Relaxed surfaces of AgPb4V3O12 (P-3)

Miller indices refer to the conventional cell with roughly a = 10.2 Å, c = 7.4 Å. A slab's termination, or an adsorbate's site, needn't be the most stable one. Unless it was free, the lattice is the bulk crystal's, which may come from another functional.

A (11-20) slab (4 Ag, 48 O, 16 Pb and 12 V atoms), relaxed in r2SCAN with the first 30 atoms held:
80
Lattice="7.3758 0 0 0 17.6635 0 0 0 24.758" pbc="T T F"
O 6.766 6.745 10.474
V 5.617 12.35 10.512
O 1.847 14.947 10.661
O 1.376 4.363 10.772
O 4.15 16.875 10.759
Pb 1.677 6.559 11.054
Pb 1.677 11.115 11.073
O 5.529 1.57 11.323
O 4.15 12.239 11.322
V 5.617 17.521 11.261
O 6.766 11.525 11.524
O 5.529 4.546 11.717
O 1.376 0.843 11.953
Ag 0.013 2.944 12.379
Pb 3.861 2.944 12.379
Pb 3.515 14.72 12.379
Ag 7.362 14.72 12.379
O 6 16.821 12.805
O 1.847 13.118 13.041
O 0.61 6.139 13.234
O 3.226 5.424 13.436
O 1.847 16.094 13.435
V 1.759 0.143 13.497
Pb 5.699 6.548 13.685
Pb 5.699 11.105 13.704
O 3.226 0.788 13.999
O 6 13.3 13.986
O 5.529 2.716 14.097
V 1.759 5.313 14.246
O 0.61 10.919 14.284
O 1.381 9.637 7.146
Pb 3.469 6.043 7.657
Ag 0.104 11.407 7.81
O 6.451 8.278 7.886
O 2.239 4.243 8.078
O 0.663 14.878 8.143
V 0.747 8.573 8.227
O 1.739 7.149 8.449
O 3.374 14.361 8.473
Pb 5.833 15.355 8.588
Pb 5.704 2.168 8.937
O 5.99 4.377 8.982
O 5.587 11.432 9.07
V 1.869 14.142 9.116
O 0.624 2.122 9.166
V 1.843 3.328 9.448
O 1.489 12.429 9.357
O 0.62 9.316 9.834
O 3.239 2.463 9.888
O 4.147 6.204 9.851
Pb 5.695 8.982 9.854
Pb 1.751 17.55 9.907
O 6.744 17.086 10.017
V 5.647 5.444 10.266
O 6.02 14.038 10.361
O 1.356 3.625 14.397
V 1.728 12.219 14.492
O 0.631 0.577 14.741
Pb 5.625 0.113 14.851
O 6.755 8.347 14.924
Pb 1.681 8.682 14.904
O 3.228 11.459 14.907
O 4.137 15.2 14.87
V 5.532 14.336 15.31
O 5.887 5.234 15.401
V 5.507 3.522 15.642
O 6.752 15.541 15.592
O 1.789 6.232 15.688
O 1.386 13.287 15.776
Pb 1.672 15.495 15.821
Pb 1.543 2.309 16.17
O 4.002 3.302 16.285
O 5.637 10.514 16.309
V 6.629 9.091 16.531
O 6.713 2.785 16.615
O 5.137 13.421 16.68
Ag 7.272 6.256 16.948
O 0.924 9.386 16.872
Pb 3.907 11.621 17.101
O 5.995 8.026 17.613

A (11-20) slab with OH added as an adsorbate (4 Ag, 1 H, 49 O, 16 Pb and 12 V atoms, net moment 1 μB), relaxed in r2SCAN with the first 42 atoms held:
82
Lattice="7.3758 0 0 0 17.6635 0 0 0 24.758" pbc="T T F"
O 1.381 9.637 5.896
Pb 3.469 6.043 6.407
O 6.451 8.278 6.636
Ag 0.104 11.407 6.56
O 2.239 4.243 6.828
O 0.663 14.878 6.893
V 0.747 8.573 6.977
O 1.739 7.149 7.199
O 3.374 14.361 7.223
Pb 5.833 15.355 7.338
Pb 5.704 2.168 7.687
O 5.99 4.377 7.732
O 5.587 11.432 7.82
O 0.624 2.122 7.916
V 1.869 14.142 7.866
O 1.489 12.429 8.107
V 1.843 3.328 8.198
O 3.239 2.463 8.638
O 4.147 6.204 8.601
Pb 5.695 8.982 8.604
O 0.62 9.316 8.584
Pb 1.751 17.55 8.657
O 6.744 17.086 8.767
V 5.647 5.444 9.016
O 6.02 14.038 9.111
O 6.766 6.745 9.224
V 5.617 12.35 9.262
O 1.847 14.947 9.411
O 1.376 4.363 9.522
O 4.15 16.875 9.509
Pb 1.677 6.559 9.804
Pb 1.677 11.115 9.823
V 5.617 17.521 10.011
O 5.529 1.57 10.073
O 4.15 12.239 10.072
O 6.766 11.525 10.274
O 5.529 4.546 10.467
O 1.376 0.843 10.703
Ag 0.013 2.944 11.129
Pb 3.861 2.944 11.129
Pb 3.515 14.72 11.129
Ag 7.362 14.72 11.129
O 6.003 16.872 11.548
O 1.964 13.04 11.792
O 0.523 6.065 11.865
O 3.143 5.557 12.049
V 1.74 0.153 12.24
O 1.757 16.045 12.279
Pb 5.678 6.468 12.352
Pb 5.734 11.191 12.405
O 5.915 13.435 12.613
O 3.243 0.727 12.697
O 5.576 2.581 12.757
V 1.722 5.388 12.929
O 0.581 11.036 13.069
O 1.43 3.722 13.201
V 1.785 12.248 13.286
O 0.623 0.623 13.441
O 6.77 8.435 13.45
Pb 1.721 8.801 13.533
Pb 5.654 0.169 13.615
O 3.217 11.368 13.739
O 4.086 15.182 13.724
O 6.078 5.128 14.039
V 5.517 14.343 14.053
V 5.556 3.461 14.291
O 1.764 6.465 14.305
O 6.726 15.532 14.369
O 1.464 13.359 14.522
Pb 1.67 15.594 14.593
O 4.006 3.402 14.891
Pb 1.635 2.435 15.071
V 6.624 8.873 15.139
O 6.637 2.655 15.304
O 5.508 10.167 15.271
O 5.253 13.249 15.334
O 0.876 9.275 15.531
Ag 0.164 5.946 15.833
Pb 3.925 11.589 15.9
O 6.162 7.489 15.986
H 2.365 4.832 16.104
O 1.489 4.454 16.277

A (11-20) slab with OH added as an adsorbate (4 Ag, 1 H, 49 O, 16 Pb and 12 V atoms, net moment 1 μB), relaxed in r2SCAN with the first 42 atoms held:
82
Lattice="7.3758 0 0 0 17.6635 0 0 0 24.758" pbc="T T F"
O 1.381 9.637 5.896
Pb 3.469 6.043 6.407
O 6.451 8.278 6.636
Ag 0.104 11.407 6.56
O 2.239 4.243 6.828
O 0.663 14.878 6.893
V 0.747 8.573 6.977
O 1.739 7.149 7.199
O 3.374 14.361 7.223
Pb 5.833 15.355 7.338
Pb 5.704 2.168 7.687
O 5.99 4.377 7.732
O 5.587 11.432 7.82
O 0.624 2.122 7.916
V 1.869 14.142 7.866
O 1.489 12.429 8.107
V 1.843 3.328 8.198
O 3.239 2.463 8.638
O 4.147 6.204 8.601
Pb 5.695 8.982 8.604
O 0.62 9.316 8.584
Pb 1.751 17.55 8.657
O 6.744 17.086 8.767
V 5.647 5.444 9.016
O 6.02 14.038 9.111
O 6.766 6.745 9.224
V 5.617 12.35 9.262
O 1.847 14.947 9.411
O 1.376 4.363 9.522
O 4.15 16.875 9.509
Pb 1.677 6.559 9.804
Pb 1.677 11.115 9.823
V 5.617 17.521 10.011
O 5.529 1.57 10.073
O 4.15 12.239 10.072
O 6.766 11.525 10.274
O 5.529 4.546 10.467
O 1.376 0.843 10.703
Ag 0.013 2.944 11.129
Pb 3.861 2.944 11.129
Pb 3.515 14.72 11.129
Ag 7.362 14.72 11.129
O 6.014 16.889 11.556
O 1.995 13.036 11.837
O 3.056 5.771 11.895
O 0.381 5.898 12.038
Pb 5.372 6.647 12.15
V 1.767 0.199 12.254
O 1.765 16.123 12.322
Pb 5.714 11.287 12.47
O 5.823 13.641 12.514
O 3.303 0.772 12.662
O 5.712 2.634 12.805
V 1.742 5.319 12.87
O 1.76 3.57 12.951
O 6.498 8.773 13.045
O 0.441 11.315 13.32
V 1.808 12.283 13.367
O 0.714 0.746 13.508
Pb 5.55 17.648 13.636
O 3.135 11.228 13.784
O 4.186 15.501 13.762
O 5.269 5.199 13.891
V 5.545 14.461 14.017
Pb 2.081 8.585 14.152
V 5.559 3.529 14.257
O 4.322 7.865 14.254
O 1.804 6.031 14.437
O 6.834 15.574 14.383
V 5.8 8.668 14.584
O 1.733 13.457 14.615
Pb 1.767 15.65 14.673
Pb 1.763 2.402 14.834
O 4.298 2.872 15.101
O 7.079 3.583 15.188
Ag 7.124 5.741 15.229
O 5.508 10.236 15.184
O 5.222 13.319 15.183
O 6.95 7.762 15.556
Pb 3.832 11.524 15.952
O 2.477 9.417 16.135
H 1.682 9.405 16.681

A (11-20) slab (4 Ag, 48 O, 16 Pb and 12 V atoms), relaxed in r2SCAN with the first 42 atoms held:
80
Lattice="7.3758 0 0 0 17.6635 0 0 0 24.758" pbc="T T F"
O 1.381 9.637 5.896
Pb 3.469 6.043 6.407
O 6.451 8.278 6.636
Ag 0.104 11.407 6.56
O 2.239 4.243 6.828
O 0.663 14.878 6.893
V 0.747 8.573 6.977
O 1.739 7.149 7.199
O 3.374 14.361 7.223
Pb 5.833 15.355 7.338
Pb 5.704 2.168 7.687
O 5.99 4.377 7.732
O 5.587 11.432 7.82
O 0.624 2.122 7.916
V 1.869 14.142 7.866
O 1.489 12.429 8.107
V 1.843 3.328 8.198
O 3.239 2.463 8.638
O 4.147 6.204 8.601
Pb 5.695 8.982 8.604
O 0.62 9.316 8.584
Pb 1.751 17.55 8.657
O 6.744 17.086 8.767
V 5.647 5.444 9.016
O 6.02 14.038 9.111
O 6.766 6.745 9.224
V 5.617 12.35 9.262
O 1.847 14.947 9.411
O 1.376 4.363 9.522
O 4.15 16.875 9.509
Pb 1.677 6.559 9.804
Pb 1.677 11.115 9.823
V 5.617 17.521 10.011
O 5.529 1.57 10.073
O 4.15 12.239 10.072
O 6.766 11.525 10.274
O 5.529 4.546 10.467
O 1.376 0.843 10.703
Ag 0.013 2.944 11.129
Pb 3.861 2.944 11.129
Pb 3.515 14.72 11.129
Ag 7.362 14.72 11.129
O 6.021 16.878 11.552
O 1.935 13.067 11.783
O 0.492 6.097 11.875
O 3.127 5.616 12.012
V 1.748 0.16 12.239
Pb 5.616 6.594 12.205
O 1.725 16.07 12.284
Pb 5.711 11.15 12.476
O 3.28 0.7 12.649
O 5.882 13.408 12.721
O 5.617 2.548 12.769
V 1.707 5.379 12.895
O 0.615 10.989 13.027
O 1.447 3.669 13.084
V 1.773 12.238 13.262
O 0.682 0.685 13.492
Pb 5.584 0.127 13.594
O 6.714 8.397 13.554
Pb 1.66 8.729 13.604
O 3.231 11.419 13.714
O 4.118 15.331 13.658
O 5.759 5.209 13.871
V 5.479 14.406 14.088
V 5.526 3.51 14.244
O 1.705 6.29 14.337
O 6.732 15.558 14.395
O 1.422 13.339 14.509
Pb 1.659 15.553 14.61
Pb 1.565 2.393 14.905
O 4.029 3.237 14.888
O 5.649 10.524 15.047
V 6.579 9.05 15.194
O 6.758 2.989 15.309
O 5.067 13.451 15.431
Ag 7.122 6.169 15.513
O 0.87 9.306 15.586
Pb 3.929 11.612 15.888
O 5.894 7.95 16.209

A (11-20) slab with OH added as an adsorbate (4 Ag, 1 H, 49 O, 16 Pb and 12 V atoms, net moment 1 μB), relaxed in HSE06+D4 with the first 42 atoms held:
82
Lattice="7.3758 0 0 0 17.6635 0 0 0 24.758" pbc="T T F"
O 1.381 9.637 5.896
Pb 3.469 6.043 6.407
O 6.451 8.278 6.636
Ag 0.104 11.407 6.56
O 2.239 4.243 6.828
O 0.663 14.878 6.893
V 0.747 8.573 6.977
O 1.739 7.149 7.199
O 3.374 14.361 7.223
Pb 5.833 15.355 7.338
Pb 5.704 2.168 7.687
O 5.99 4.377 7.732
O 5.587 11.432 7.82
O 0.624 2.122 7.916
V 1.869 14.142 7.866
O 1.489 12.429 8.107
V 1.843 3.328 8.198
O 3.239 2.463 8.638
O 4.147 6.204 8.601
Pb 5.695 8.982 8.604
O 0.62 9.316 8.584
Pb 1.751 17.55 8.657
O 6.744 17.086 8.767
V 5.647 5.444 9.016
O 6.02 14.038 9.111
O 6.766 6.745 9.224
V 5.617 12.35 9.262
O 1.847 14.947 9.411
O 1.376 4.363 9.522
O 4.15 16.875 9.509
Pb 1.677 6.559 9.804
Pb 1.677 11.115 9.823
V 5.617 17.521 10.011
O 5.529 1.57 10.073
O 4.15 12.239 10.072
O 6.766 11.525 10.274
O 5.529 4.546 10.467
O 1.376 0.843 10.703
Ag 0.013 2.944 11.129
Pb 3.861 2.944 11.129
Pb 3.515 14.72 11.129
Ag 7.362 14.72 11.129
O 5.979 16.89 11.536
O 0.531 6.118 11.879
O 2.013 13.015 11.858
O 3.119 5.619 12.063
V 1.71 0.174 12.246
O 1.745 16.085 12.32
Pb 5.697 6.529 12.386
Pb 5.749 11.207 12.425
O 3.177 0.766 12.727
O 5.909 13.443 12.665
O 5.524 2.63 12.793
V 1.722 5.439 12.931
O 0.589 11.059 13.086
O 1.45 3.786 13.205
V 1.807 12.232 13.33
O 0.577 0.646 13.412
O 6.764 8.479 13.515
Pb 1.714 8.834 13.539
Pb 5.637 0.186 13.626
O 3.2 11.321 13.791
O 4.146 15.203 13.803
O 6.084 5.166 14.031
V 5.531 14.33 14.112
V 5.558 3.521 14.307
O 1.754 6.496 14.313
O 6.747 15.489 14.451
O 1.503 13.341 14.553
Pb 1.646 15.581 14.659
O 4.049 3.491 14.951
Pb 1.626 2.472 15.056
V 6.66 8.892 15.202
O 6.65 2.713 15.294
O 5.528 10.143 15.381
O 5.243 13.224 15.358
O 0.902 9.321 15.541
Ag 0.267 5.969 15.874
Pb 3.929 11.565 15.946
O 6.265 7.5 16.041
H 2.445 4.813 16.133
O 1.556 4.475 16.305
